Relaxed structures from a DFT study of the reaction Se (adatom) + Ge (top layer) → Se (top layer) + Ge (adatom) (incorporation of an adatom) on clean Ge(001)-2×1

They can include metastable forms and reference structures, such as a clean host or a free molecule. Learned potentials proposed many of the starting structures, and made any amorphous part.

A slab (Ge112H32Se), relaxed in r2SCAN+rVV10 with the first 64 atoms held:
145
Lattice="16.001 0 0 0 16.001 0 0 0 25" pbc="T T F"
H 2 0.829 6
H 6 0.829 6
H 10.001 0.829 6
H 14.001 0.829 6
H 2 3.171 6
H 6 3.171 6
H 10.001 3.171 6
H 14.001 3.171 6
H 2 4.829 6
H 6 4.829 6
H 10.001 4.829 6
H 14.001 4.829 6
H 2 7.171 6
H 6 7.171 6
H 10.001 7.171 6
H 14.001 7.171 6
H 2 8.83 6
H 6 8.83 6
H 10.001 8.83 6
H 14.001 8.83 6
H 2 11.172 6
H 6 11.172 6
H 10.001 11.172 6
H 14.001 11.172 6
H 2 12.83 6
H 6 12.83 6
H 10.001 12.83 6
H 14.001 12.83 6
H 2 15.172 6
H 6 15.172 6
H 10.001 15.172 6
H 14.001 15.172 6
Ge 2 2 7
Ge 6 2 7
Ge 10.001 2 7
Ge 14.001 2 7
Ge 2 6 7
Ge 6 6 7
Ge 10.001 6 7
Ge 14.001 6 7
Ge 2 10.001 7
Ge 6 10.001 7
Ge 10.001 10.001 7
Ge 14.001 10.001 7
Ge 2 14.001 7
Ge 6 14.001 7
Ge 10.001 14.001 7
Ge 14.001 14.001 7
Ge 0 2 8.414
Ge 4 2 8.414
Ge 8.001 2 8.414
Ge 12.001 2 8.414
Ge 0 6 8.414
Ge 4 6 8.414
Ge 8.001 6 8.414
Ge 12.001 6 8.414
Ge 0 10.001 8.414
Ge 4 10.001 8.414
Ge 8.001 10.001 8.414
Ge 12.001 10.001 8.414
Ge 0 14.001 8.414
Ge 4 14.001 8.414
Ge 8.001 14.001 8.414
Ge 12.001 14.001 8.414
Ge 4.015 0 9.826
Ge 7.938 0 9.826
Ge 12.014 0 9.831
Ge 15.938 0 9.823
Ge 4.054 4 9.823
Ge 7.983 3.999 9.822
Ge 12.055 4.004 9.83
Ge 15.994 3.998 9.818
Ge 4.005 8 9.827
Ge 7.943 8.001 9.818
Ge 12.033 8 9.82
Ge 15.94 8.001 9.824
Ge 4.055 12 9.824
Ge 7.985 12.003 9.822
Ge 12.055 11.996 9.831
Ge 15.994 12.004 9.819
Ge 1.969 -0.001 11.143
Ge 9.981 8.001 11.124
Ge 9.965 0 11.155
Ge 2.029 4.008 11.154
Ge 10.013 4.012 11.159
Ge 1.963 7.999 11.157
Ge 2.03 11.992 11.155
Ge 10.014 11.99 11.16
Ge 5.973 0 11.333
Ge 13.975 0 11.333
Ge 6.025 3.992 11.32
Ge 14.04 3.993 11.312
Ge 5.976 8 11.316
Ge 13.983 8.001 11.337
Ge 6.027 12.008 11.32
Ge 14.041 12.008 11.313
Ge 2.001 1.999 12.53
Ge 10.01 2.005 12.546
Ge 10.057 6.032 12.534
Ge 10.058 9.971 12.534
Ge 2.001 14 12.533
Ge 10.009 13.997 12.549
Ge 1.993 6.004 12.56
Ge 1.994 9.994 12.557
Ge 5.997 2.002 12.795
Ge 14.013 2.003 12.788
Ge 5.976 5.998 12.767
Ge 14.018 5.975 12.772
Ge 5.98 10.002 12.768
Ge 14.018 10.026 12.774
Ge 5.997 13.998 12.793
Ge 14.013 13.999 12.787
Ge 0.096 1.876 14.128
Ge 8.084 1.862 14.139
Ge 3.909 2.134 14.129
Ge 11.932 2.136 14.134
Ge 3.917 5.886 14.144
Ge 11.936 5.87 14.091
Ge 8.067 6.047 14.112
Ge 8.068 9.952 14.113
Ge 3.917 10.118 14.142
Ge 11.936 10.131 14.093
Ge 3.911 13.869 14.131
Ge 11.933 13.867 14.136
Ge 0.094 14.126 14.13
Ge 8.083 14.136 14.141
Ge 0.066 6.137 14.153
Ge 0.069 9.865 14.151
Ge 3.014 0.001 14.911
Ge 11.036 0.001 14.912
Ge 0.985 4.011 14.921
Ge 9.076 3.958 14.905
Ge 2.99 8.002 14.935
Ge 0.986 11.992 14.921
Ge 9.075 12.041 14.906
Ge 9.139 7.998 15.177
Ge 11.934 8 15.317
Ge 0.624 0.001 15.743
Ge 8.645 -0.001 15.745
Ge 3.381 4.003 15.746
Ge 11.449 4.029 15.745
Ge 3.383 12 15.745
Ge 11.449 11.973 15.746
Ge 0.554 8.001 15.792
Se 13.31 7.994 17.061

A slab (Ge112H32Se), relaxed in r2SCAN+rVV10 with the first 64 atoms held:
145
Lattice="16.001 0 0 0 16.001 0 0 0 25" pbc="T T F"
H 2 0.829 6
H 6 0.829 6
H 10.001 0.829 6
H 14.001 0.829 6
H 2 3.171 6
H 6 3.171 6
H 10.001 3.171 6
H 14.001 3.171 6
H 2 4.829 6
H 6 4.829 6
H 10.001 4.829 6
H 14.001 4.829 6
H 2 7.171 6
H 6 7.171 6
H 10.001 7.171 6
H 14.001 7.171 6
H 2 8.83 6
H 6 8.83 6
H 10.001 8.83 6
H 14.001 8.83 6
H 2 11.172 6
H 6 11.172 6
H 10.001 11.172 6
H 14.001 11.172 6
H 2 12.83 6
H 6 12.83 6
H 10.001 12.83 6
H 14.001 12.83 6
H 2 15.172 6
H 6 15.172 6
H 10.001 15.172 6
H 14.001 15.172 6
Ge 2 2 7
Ge 6 2 7
Ge 10.001 2 7
Ge 14.001 2 7
Ge 2 6 7
Ge 6 6 7
Ge 10.001 6 7
Ge 14.001 6 7
Ge 2 10.001 7
Ge 6 10.001 7
Ge 10.001 10.001 7
Ge 14.001 10.001 7
Ge 2 14.001 7
Ge 6 14.001 7
Ge 10.001 14.001 7
Ge 14.001 14.001 7
Ge 0 2 8.414
Ge 4 2 8.414
Ge 8.001 2 8.414
Ge 12.001 2 8.414
Ge 0 6 8.414
Ge 4 6 8.414
Ge 8.001 6 8.414
Ge 12.001 6 8.414
Ge 0 10.001 8.414
Ge 4 10.001 8.414
Ge 8.001 10.001 8.414
Ge 12.001 10.001 8.414
Ge 0 14.001 8.414
Ge 4 14.001 8.414
Ge 8.001 14.001 8.414
Ge 12.001 14.001 8.414
Ge 4.011 0.003 9.827
Ge 7.939 -0.002 9.827
Ge 15.936 0.001 9.821
Ge 4.069 4.004 9.824
Ge 7.999 4 9.823
Ge 12.072 3.999 9.821
Ge 15.993 3.999 9.821
Ge 4.004 7.999 9.819
Ge 7.961 8.002 9.82
Ge 12.036 7.996 9.82
Ge 15.938 8.002 9.823
Ge 4.032 12.013 9.807
Ge 7.989 12.002 9.825
Ge 12.031 11.994 9.845
Ge 15.965 12 9.827
Ge 12.009 15.994 9.832
Ge 1.965 0.002 11.145
Ge 2.039 4.001 11.142
Ge 10.041 3.966 11.143
Ge 9.996 7.926 11.138
Ge 1.967 8 11.149
Ge 2.013 12.003 11.142
Ge 9.997 11.922 11.206
Ge 9.961 15.955 11.164
Ge 5.971 0.031 11.33
Ge 13.974 -0.001 11.329
Ge 6.045 4.019 11.325
Ge 14.042 4.003 11.326
Ge 5.979 8.011 11.294
Ge 13.986 8 11.341
Ge 14.009 11.99 11.344
Ge 6.003 12.056 11.28
Ge 2.008 2.003 12.535
Ge 10.016 1.966 12.529
Ge 10.098 5.945 12.539
Ge 2.018 5.997 12.535
Ge 1.999 10.005 12.534
Ge 1.994 14.001 12.531
Ge 10.129 9.864 12.57
Ge 9.995 13.952 12.582
Ge 5.903 10.045 12.686
Ge 6.013 2.034 12.799
Ge 14.012 2.001 12.782
Ge 5.998 6.038 12.779
Ge 14.006 5.991 12.789
Ge 13.982 9.998 12.819
Ge 5.99 14.036 12.789
Ge 14 14.003 12.791
Ge 8.035 10.297 13.879
Ge 0.095 1.882 14.128
Ge 8.116 1.957 14.118
Ge 11.931 2.13 14.121
Ge 3.923 2.154 14.132
Ge 3.925 5.891 14.136
Ge 11.948 5.998 14.147
Ge 0.095 6.137 14.117
Ge 8.121 6.096 14.094
Ge 0.087 9.877 14.125
Ge 3.906 10.16 14.142
Ge 3.905 13.895 14.121
Ge 0.085 14.138 14.131
Ge 11.925 9.996 14.216
Ge 11.931 13.867 14.159
Ge 8.045 14.306 14.172
Ge 3.016 0.027 14.912
Ge 11.025 0.01 14.913
Ge 0.995 4.014 14.915
Ge 9.124 4.04 14.906
Ge 3.022 8.021 14.917
Ge 0.987 12.008 14.917
Ge 9.079 12.245 14.907
Ge 9.29 7.971 15.229
Ge 0.63 0.012 15.742
Ge 11.487 4.044 15.703
Ge 0.631 8.007 15.738
Ge 11.701 7.953 15.697
Ge 8.641 0.133 15.766
Ge 3.388 4.018 15.75
Ge 3.385 12.033 15.751
Ge 11.442 11.964 15.759
Se 7.849 9.554 16.204

A slab (Ge112H32Se), relaxed in r2SCAN+rVV10 with the first 64 atoms held:
145
Lattice="16.001 0 0 0 16.001 0 0 0 25" pbc="T T F"
H 2 0.829 6
H 6 0.829 6
H 10.001 0.829 6
H 14.001 0.829 6
H 2 3.171 6
H 6 3.171 6
H 10.001 3.171 6
H 14.001 3.171 6
H 2 4.829 6
H 6 4.829 6
H 10.001 4.829 6
H 14.001 4.829 6
H 2 7.171 6
H 6 7.171 6
H 10.001 7.171 6
H 14.001 7.171 6
H 2 8.83 6
H 6 8.83 6
H 10.001 8.83 6
H 14.001 8.83 6
H 2 11.172 6
H 6 11.172 6
H 10.001 11.172 6
H 14.001 11.172 6
H 2 12.83 6
H 6 12.83 6
H 10.001 12.83 6
H 14.001 12.83 6
H 2 15.172 6
H 6 15.172 6
H 10.001 15.172 6
H 14.001 15.172 6
Ge 2 2 7
Ge 6 2 7
Ge 10.001 2 7
Ge 14.001 2 7
Ge 2 6 7
Ge 6 6 7
Ge 10.001 6 7
Ge 14.001 6 7
Ge 2 10.001 7
Ge 6 10.001 7
Ge 10.001 10.001 7
Ge 14.001 10.001 7
Ge 2 14.001 7
Ge 6 14.001 7
Ge 10.001 14.001 7
Ge 14.001 14.001 7
Ge 0 2 8.414
Ge 4 2 8.414
Ge 8.001 2 8.414
Ge 12.001 2 8.414
Ge 0 6 8.414
Ge 4 6 8.414
Ge 8.001 6 8.414
Ge 12.001 6 8.414
Ge 0 10.001 8.414
Ge 4 10.001 8.414
Ge 8.001 10.001 8.414
Ge 12.001 10.001 8.414
Ge 0 14.001 8.414
Ge 4 14.001 8.414
Ge 8.001 14.001 8.414
Ge 12.001 14.001 8.414
Ge 4.055 -0.001 9.837
Ge 12.06 0.001 9.825
Ge 15.997 -0.001 9.839
Ge 4.017 4.006 9.834
Ge 7.947 4.002 9.831
Ge 12.021 3.997 9.821
Ge 15.949 4.007 9.837
Ge 4.045 8 9.813
Ge 8 7.991 9.798
Ge 12.064 7.999 9.809
Ge 15.974 7.995 9.818
Ge 4.012 11.999 9.826
Ge 7.957 12.008 9.814
Ge 12.015 12.006 9.816
Ge 15.93 12.004 9.823
Ge 7.977 15.996 9.839
Ge 2.012 8.01 11.139
Ge 10.034 8 11.118
Ge 1.96 12.046 11.143
Ge 9.981 12.001 11.147
Ge 1.981 4.017 11.176
Ge 9.985 3.997 11.15
Ge 2.036 15.986 11.186
Ge 10.03 15.998 11.153
Ge 14.027 0 11.33
Ge 5.977 3.992 11.345
Ge 13.971 3.999 11.335
Ge 6.036 7.969 11.266
Ge 14.018 8.001 11.32
Ge 5.994 12.026 11.302
Ge 13.957 12.012 11.325
Ge 6.015 15.974 11.358
Ge 10.003 1.997 12.544
Ge 10.019 6.015 12.501
Ge 1.89 10.024 12.488
Ge 9.989 9.986 12.502
Ge 9.997 13.998 12.545
Ge 2 2.011 12.555
Ge 2.028 6.043 12.571
Ge 2.034 13.992 12.6
Ge 6.041 9.973 12.66
Ge 5.999 1.988 12.806
Ge 14.001 1.998 12.798
Ge 6.013 6.018 12.79
Ge 13.977 6.006 12.787
Ge 13.943 10.002 12.768
Ge 5.957 13.972 12.85
Ge 14.002 14.008 12.795
Ge 3.913 9.949 13.847
Ge 8.15 5.888 14.043
Ge 8.106 10.105 14.034
Ge 11.915 1.862 14.145
Ge 0.087 2.125 14.143
Ge 8.09 2.135 14.136
Ge 0.076 5.875 14.126
Ge 11.881 6.145 14.128
Ge 11.856 9.864 14.115
Ge 0.015 10.199 14.115
Ge 8.076 13.841 14.133
Ge 0.079 13.862 14.141
Ge 11.911 14.133 14.142
Ge 3.916 1.829 14.152
Ge 3.953 6.099 14.182
Ge 3.873 13.975 14.239
Ge 11.002 3.998 14.887
Ge 0.849 8.052 14.897
Ge 10.98 12.005 14.892
Ge 0.989 15.987 14.916
Ge 8.984 15.985 14.939
Ge 3.015 3.957 14.963
Se 8.547 8 15.335
Ge 3.085 11.873 15.395
Ge 3.275 8.125 15.513
Ge 0.611 4.006 15.747
Ge 8.625 4.049 15.723
Ge 11.172 8.009 15.736
Ge 8.592 11.932 15.726
Ge 0.548 11.995 15.779
Ge 3.36 15.952 15.753
Ge 11.377 15.996 15.754
Ge 4.649 10.172 16.299

A slab (Ge112H32Se), relaxed in r2SCAN+rVV10 with the first 64 atoms held:
145
Lattice="16.001 0 0 0 16.001 0 0 0 25" pbc="T T F"
H 2 0.829 6
H 6 0.829 6
H 10.001 0.829 6
H 14.001 0.829 6
H 2 3.171 6
H 6 3.171 6
H 10.001 3.171 6
H 14.001 3.171 6
H 2 4.829 6
H 6 4.829 6
H 10.001 4.829 6
H 14.001 4.829 6
H 2 7.171 6
H 6 7.171 6
H 10.001 7.171 6
H 14.001 7.171 6
H 2 8.83 6
H 6 8.83 6
H 10.001 8.83 6
H 14.001 8.83 6
H 2 11.172 6
H 6 11.172 6
H 10.001 11.172 6
H 14.001 11.172 6
H 2 12.83 6
H 6 12.83 6
H 10.001 12.83 6
H 14.001 12.83 6
H 2 15.172 6
H 6 15.172 6
H 10.001 15.172 6
H 14.001 15.172 6
Ge 2 2 7
Ge 6 2 7
Ge 10.001 2 7
Ge 14.001 2 7
Ge 2 6 7
Ge 6 6 7
Ge 10.001 6 7
Ge 14.001 6 7
Ge 2 10.001 7
Ge 6 10.001 7
Ge 10.001 10.001 7
Ge 14.001 10.001 7
Ge 2 14.001 7
Ge 6 14.001 7
Ge 10.001 14.001 7
Ge 14.001 14.001 7
Ge 0 2 8.414
Ge 4 2 8.414
Ge 8.001 2 8.414
Ge 12.001 2 8.414
Ge 0 6 8.414
Ge 4 6 8.414
Ge 8.001 6 8.414
Ge 12.001 6 8.414
Ge 0 10.001 8.414
Ge 4 10.001 8.414
Ge 8.001 10.001 8.414
Ge 12.001 10.001 8.414
Ge 0 14.001 8.414
Ge 4 14.001 8.414
Ge 8.001 14.001 8.414
Ge 12.001 14.001 8.414
Ge 7.987 0.001 9.825
Ge 12.061 -0.001 9.829
Ge 4.003 4.004 9.841
Ge 7.948 4.001 9.828
Ge 12.03 4.002 9.834
Ge 15.946 4.003 9.838
Ge 4.059 7.998 9.818
Ge 7.983 7.998 9.812
Ge 12.054 7.991 9.798
Ge 15.989 8.001 9.823
Ge 4.027 12.005 9.821
Ge 7.949 12.001 9.823
Ge 11.998 12.013 9.803
Ge 15.946 12.001 9.819
Ge 4.052 15.994 9.838
Ge 15.984 15.997 9.831
Ge 2.034 7.956 11.147
Ge 10.032 7.998 11.115
Ge 1.983 11.993 11.14
Ge 10.028 0.004 11.152
Ge 1.962 4.016 11.189
Ge 9.984 4.001 11.151
Ge 9.978 12 11.152
Ge 2.017 15.986 11.174
Ge 6.031 0.004 11.335
Ge 14.029 0.011 11.343
Ge 5.978 4.003 11.332
Ge 6.029 7.988 11.309
Ge 14.007 7.971 11.29
Ge 5.986 11.999 11.33
Ge 13.95 12.031 11.28
Ge 13.985 4.027 11.36
Ge 9.998 2 12.546
Ge 10.013 6.017 12.507
Ge 2.089 9.981 12.49
Ge 10.031 9.982 12.503
Ge 9.991 14.004 12.537
Ge 1.995 1.989 12.555
Ge 1.953 6.01 12.606
Ge 1.96 13.96 12.571
Ge 13.917 10.006 12.655
Ge 5.992 2.005 12.798
Ge 13.993 2.013 12.806
Ge 5.977 6.008 12.793
Ge 14.017 6.034 12.845
Ge 6.019 9.979 12.768
Ge 6.004 14.001 12.792
Ge 13.965 13.998 12.794
Ge 0.052 10.031 13.836
Ge 8.13 5.898 14.036
Ge 8.153 10.105 14.033
Ge 3.905 1.88 14.144
Ge 11.905 1.876 14.148
Ge 0.077 2.169 14.149
Ge 8.079 2.154 14.136
Ge 11.883 6.156 14.126
Ge 3.957 9.802 14.125
Ge 11.91 9.865 14.12
Ge 8.087 13.857 14.138
Ge 3.908 14.135 14.13
Ge 11.891 14.145 14.144
Ge 0.103 6.024 14.239
Ge 3.906 6.147 14.151
Ge 0.031 13.909 14.176
Ge 8.981 0.009 14.938
Ge 3.003 4.019 14.918
Ge 10.994 4.016 14.891
Ge 3.141 11.957 14.898
Ge 11.005 11.999 14.884
Ge 0.98 0.042 14.965
Se 8.568 8.003 15.34
Ge 0.89 8.132 15.391
Ge 0.709 11.87 15.485
Ge 8.618 4.065 15.718
Ge 11.208 8.015 15.743
Ge 8.626 11.938 15.717
Ge 3.383 0.001 15.753
Ge 11.373 0.009 15.76
Ge 0.631 4.047 15.751
Ge 3.424 8.01 15.79
Ge 15.349 9.854 16.304

A slab (Ge112H32Se), relaxed in r2SCAN+rVV10 with the first 64 atoms held:
145
Lattice="16.001 0 0 0 16.001 0 0 0 25" pbc="T T F"
H 2 0.829 6
H 6 0.829 6
H 10.001 0.829 6
H 14.001 0.829 6
H 2 3.171 6
H 6 3.171 6
H 10.001 3.171 6
H 14.001 3.171 6
H 2 4.829 6
H 6 4.829 6
H 10.001 4.829 6
H 14.001 4.829 6
H 2 7.171 6
H 6 7.171 6
H 10.001 7.171 6
H 14.001 7.171 6
H 2 8.83 6
H 6 8.83 6
H 10.001 8.83 6
H 14.001 8.83 6
H 2 11.172 6
H 6 11.172 6
H 10.001 11.172 6
H 14.001 11.172 6
H 2 12.83 6
H 6 12.83 6
H 10.001 12.83 6
H 14.001 12.83 6
H 2 15.172 6
H 6 15.172 6
H 10.001 15.172 6
H 14.001 15.172 6
Ge 2 2 7
Ge 6 2 7
Ge 10.001 2 7
Ge 14.001 2 7
Ge 2 6 7
Ge 6 6 7
Ge 10.001 6 7
Ge 14.001 6 7
Ge 2 10.001 7
Ge 6 10.001 7
Ge 10.001 10.001 7
Ge 14.001 10.001 7
Ge 2 14.001 7
Ge 6 14.001 7
Ge 10.001 14.001 7
Ge 14.001 14.001 7
Ge 0 2 8.414
Ge 4 2 8.414
Ge 8.001 2 8.414
Ge 12.001 2 8.414
Ge 0 6 8.414
Ge 4 6 8.414
Ge 8.001 6 8.414
Ge 12.001 6 8.414
Ge 0 10.001 8.414
Ge 4 10.001 8.414
Ge 8.001 10.001 8.414
Ge 12.001 10.001 8.414
Ge 0 14.001 8.414
Ge 4 14.001 8.414
Ge 8.001 14.001 8.414
Ge 12.001 14.001 8.414
Ge 7.991 0 9.822
Ge 3.996 4.012 9.809
Ge 7.955 4.003 9.822
Ge 12.03 4.003 9.814
Ge 15.942 4.003 9.822
Ge 4.054 8 9.822
Ge 7.98 7.995 9.823
Ge 12.053 7.992 9.826
Ge 15.983 8.001 9.824
Ge 4.028 12.004 9.84
Ge 7.956 12.002 9.839
Ge 12.009 12.006 9.836
Ge 15.939 11.999 9.826
Ge 4.053 15.992 9.811
Ge 12.067 15.998 9.822
Ge 15.989 15.999 9.821
Ge 2.032 -0.001 11.14
Ge 9.997 3.987 11.142
Ge 2.025 8.006 11.146
Ge 1.971 12.004 11.149
Ge 10.036 15.953 11.146
Ge 1.967 4.001 11.15
Ge 10.017 7.979 11.152
Ge 9.977 12.016 11.19
Ge 5.959 4.035 11.283
Ge 13.977 3.999 11.327
Ge 6.021 8.016 11.326
Ge 14.022 8.003 11.328
Ge 13.969 12.001 11.332
Ge 6.016 15.976 11.299
Ge 14.037 15.989 11.323
Ge 5.997 12.026 11.36
Ge 2.018 1.997 12.533
Ge 10.099 1.971 12.49
Ge 1.986 6.006 12.534
Ge 9.993 5.966 12.547
Ge 1.991 10.002 12.541
Ge 10.006 9.975 12.519
Ge 2 14.006 12.537
Ge 9.967 14.011 12.606
Ge 5.939 2.017 12.665
Ge 14.028 1.992 12.771
Ge 5.954 6.016 12.789
Ge 13.99 6.005 12.787
Ge 5.988 10.004 12.802
Ge 13.971 9.996 12.793
Ge 6.037 14.028 12.847
Ge 13.986 13.996 12.796
Ge 8.072 2.076 13.844
Ge 11.959 1.801 14.126
Ge 3.941 1.876 14.124
Ge 0.104 2.117 14.117
Ge 0.076 5.868 14.132
Ge 8.081 5.916 14.076
Ge 3.888 6.143 14.142
Ge 11.89 6.145 14.139
Ge 3.902 9.882 14.14
Ge 11.871 9.862 14.137
Ge 0.066 10.131 14.126
Ge 8.131 10.144 14.054
Ge 0.081 13.872 14.126
Ge 3.917 14.145 14.129
Ge 8.119 14.011 14.241
Ge 11.913 14.153 14.157
Ge 3.022 3.997 14.91
Ge 11.116 3.957 14.871
Ge 0.963 8.004 14.92
Ge 3.009 12.018 14.918
Ge 10.991 12.016 14.884
Ge 0.997 15.993 14.921
Ge 8.911 0.132 15.411
Se 8.557 8.012 15.367
Ge 8.698 3.92 15.506
Ge 3.4 0.012 15.747
Ge 0.632 3.987 15.734
Ge 0.617 12.002 15.736
Ge 8.635 11.987 15.718
Ge 11.445 0.012 15.798
Ge 3.357 8.013 15.754
Ge 11.179 8.004 15.753
Ge 7.348 1.842 16.301

A slab (Ge112H32Se), relaxed in r2SCAN+rVV10 with the first 64 atoms held:
145
Lattice="16.001 0 0 0 16.001 0 0 0 25" pbc="T T F"
H 2 0.829 6
H 6 0.829 6
H 10.001 0.829 6
H 14.001 0.829 6
H 2 3.171 6
H 6 3.171 6
H 10.001 3.171 6
H 14.001 3.171 6
H 2 4.829 6
H 6 4.829 6
H 10.001 4.829 6
H 14.001 4.829 6
H 2 7.171 6
H 6 7.171 6
H 10.001 7.171 6
H 14.001 7.171 6
H 2 8.83 6
H 6 8.83 6
H 10.001 8.83 6
H 14.001 8.83 6
H 2 11.172 6
H 6 11.172 6
H 10.001 11.172 6
H 14.001 11.172 6
H 2 12.83 6
H 6 12.83 6
H 10.001 12.83 6
H 14.001 12.83 6
H 2 15.172 6
H 6 15.172 6
H 10.001 15.172 6
H 14.001 15.172 6
Ge 2 2 7
Ge 6 2 7
Ge 10.001 2 7
Ge 14.001 2 7
Ge 2 6 7
Ge 6 6 7
Ge 10.001 6 7
Ge 14.001 6 7
Ge 2 10.001 7
Ge 6 10.001 7
Ge 10.001 10.001 7
Ge 14.001 10.001 7
Ge 2 14.001 7
Ge 6 14.001 7
Ge 10.001 14.001 7
Ge 14.001 14.001 7
Ge 0 2 8.414
Ge 4 2 8.414
Ge 8.001 2 8.414
Ge 12.001 2 8.414
Ge 0 6 8.414
Ge 4 6 8.414
Ge 8.001 6 8.414
Ge 12.001 6 8.414
Ge 0 10.001 8.414
Ge 4 10.001 8.414
Ge 8.001 10.001 8.414
Ge 12.001 10.001 8.414
Ge 0 14.001 8.414
Ge 4 14.001 8.414
Ge 8.001 14.001 8.414
Ge 12.001 14.001 8.414
Ge 4.062 0.001 9.824
Ge 4.018 4.002 9.829
Ge 7.95 4.005 9.834
Ge 12.018 4 9.822
Ge 15.934 4.003 9.83
Ge 0.003 7.991 9.807
Ge 4.054 7.999 9.817
Ge 7.971 7.997 9.811
Ge 12.053 8 9.81
Ge 4.019 12 9.825
Ge 7.943 12.003 9.825
Ge 12.014 12.005 9.817
Ge 15.953 12.01 9.809
Ge 7.999 15.999 9.839
Ge 12.048 15.998 9.838
Ge 15.971 15.997 9.838
Ge 1.968 3.998 11.146
Ge 2.031 8.002 11.148
Ge 10.015 8.009 11.119
Ge 1.972 12.003 11.142
Ge 9.977 12.034 11.145
Ge 2.028 15.998 11.143
Ge 9.989 4.002 11.162
Ge 10.033 15.977 11.197
Ge 6.03 -0.001 11.33
Ge 5.98 4.003 11.342
Ge 13.959 3.996 11.345
Ge 6.014 8.001 11.315
Ge 14.04 7.985 11.276
Ge 5.976 12.003 11.333
Ge 13.988 12.035 11.29
Ge 14.006 15.979 11.358
Ge 1.994 1.997 12.535
Ge 1.992 5.999 12.534
Ge 10.01 6.031 12.512
Ge 1.982 10.004 12.534
Ge 9.919 10.01 12.468
Ge 1.996 14 12.536
Ge 9.993 2.006 12.556
Ge 10.031 13.979 12.608
Ge 14.052 10.002 12.658
Ge 6 1.999 12.797
Ge 13.989 1.991 12.806
Ge 5.983 6.018 12.797
Ge 14.003 6.023 12.789
Ge 5.976 9.987 12.782
Ge 6.008 14.005 12.794
Ge 13.956 13.976 12.845
Ge 11.92 9.95 13.846
Ge 3.908 1.871 14.128
Ge 0.082 2.119 14.131
Ge 8.083 2.128 14.148
Ge 0.081 5.869 14.133
Ge 8.133 5.888 14.055
Ge 3.898 6.139 14.143
Ge 11.89 6.073 14.133
Ge 3.894 9.875 14.126
Ge 0.053 10.13 14.118
Ge 8.101 10.144 14.064
Ge 8.075 13.817 14.149
Ge 0.077 13.86 14.126
Ge 3.914 14.132 14.125
Ge 11.905 1.825 14.16
Ge 11.874 13.985 14.247
Ge 3.004 4 14.914
Ge 0.96 8.008 14.914
Ge 3.003 12.007 14.916
Ge 0.982 15.987 14.915
Ge 8.98 15.965 14.928
Ge 10.964 3.943 14.955
Se 8.587 8.014 15.34
Ge 11.063 11.863 15.348
Ge 11.185 8.11 15.452
Ge 3.373 -0.001 15.74
Ge 0.612 3.993 15.744
Ge 8.581 4.046 15.745
Ge 0.602 11.991 15.74
Ge 3.351 8.015 15.75
Ge 8.548 11.923 15.787
Ge 11.351 15.951 15.758
Ge 12.474 10.095 16.37
